Relaxed structures: R-3m PtTe(0001) on I41/amd ZrSiO4(100)

6 cells of PtTe(0001) on 2 of ZrSiO4(100), with [10-10] along [010]; the film is strained by +0.8% and −3.7% in the plane and +2.3% along its normal. The learned potential PET-MAD placed the film on the substrate, for up to three pairs of terminations. DFT then relaxed up to 6 Å on each side of the interface, with the rest of the substrate held and the rest of the film rigid, and the same atoms of each slab alone.

The strained slab of R-3m PtTe(0001) alone (24 Pt and 24 Te atoms), relaxed in r2SCAN+rVV10:
48
Lattice="0 6.6055 0 -11.9793 0 0 0 0 24" pbc="T T F"
Te -8.738 1.637 6.553
Te -4.745 1.637 6.553
Te -0.752 1.637 6.553
Te -10.735 4.94 6.553
Te -6.742 4.94 6.553
Te -2.748 4.94 6.553
Pt -10.735 2.686 7.828
Pt -6.742 2.686 7.828
Pt -2.749 2.686 7.828
Pt -8.738 5.988 7.828
Pt -4.745 5.988 7.828
Pt -0.752 5.988 7.828
Pt -10.735 0.443 9.329
Pt -6.742 0.443 9.329
Pt -2.749 0.443 9.329
Pt -8.738 3.745 9.329
Pt -4.745 3.745 9.329
Pt -0.752 3.745 9.329
Te -8.739 1.487 10.615
Te -4.745 1.487 10.615
Te -0.752 1.487 10.615
Te -10.735 4.79 10.615
Te -6.742 4.79 10.615
Te -2.749 4.79 10.615
Te -10.731 2.581 13.375
Te -6.737 2.581 13.375
Te -2.744 2.581 13.375
Te -8.734 5.884 13.375
Te -4.741 5.884 13.375
Te -0.748 5.884 13.375
Pt -10.731 0.326 14.668
Pt -6.738 0.326 14.668
Pt -2.745 0.326 14.668
Pt -8.734 3.629 14.668
Pt -4.741 3.629 14.668
Pt -0.748 3.629 14.668
Pt -8.735 1.386 16.175
Pt -4.742 1.386 16.175
Pt -0.749 1.386 16.175
Pt -10.732 4.689 16.175
Pt -6.739 4.689 16.175
Pt -2.746 4.689 16.175
Te -10.732 2.433 17.457
Te -6.739 2.433 17.457
Te -2.746 2.433 17.457
Te -8.736 5.736 17.457
Te -4.742 5.736 17.457
Te -0.749 5.736 17.457
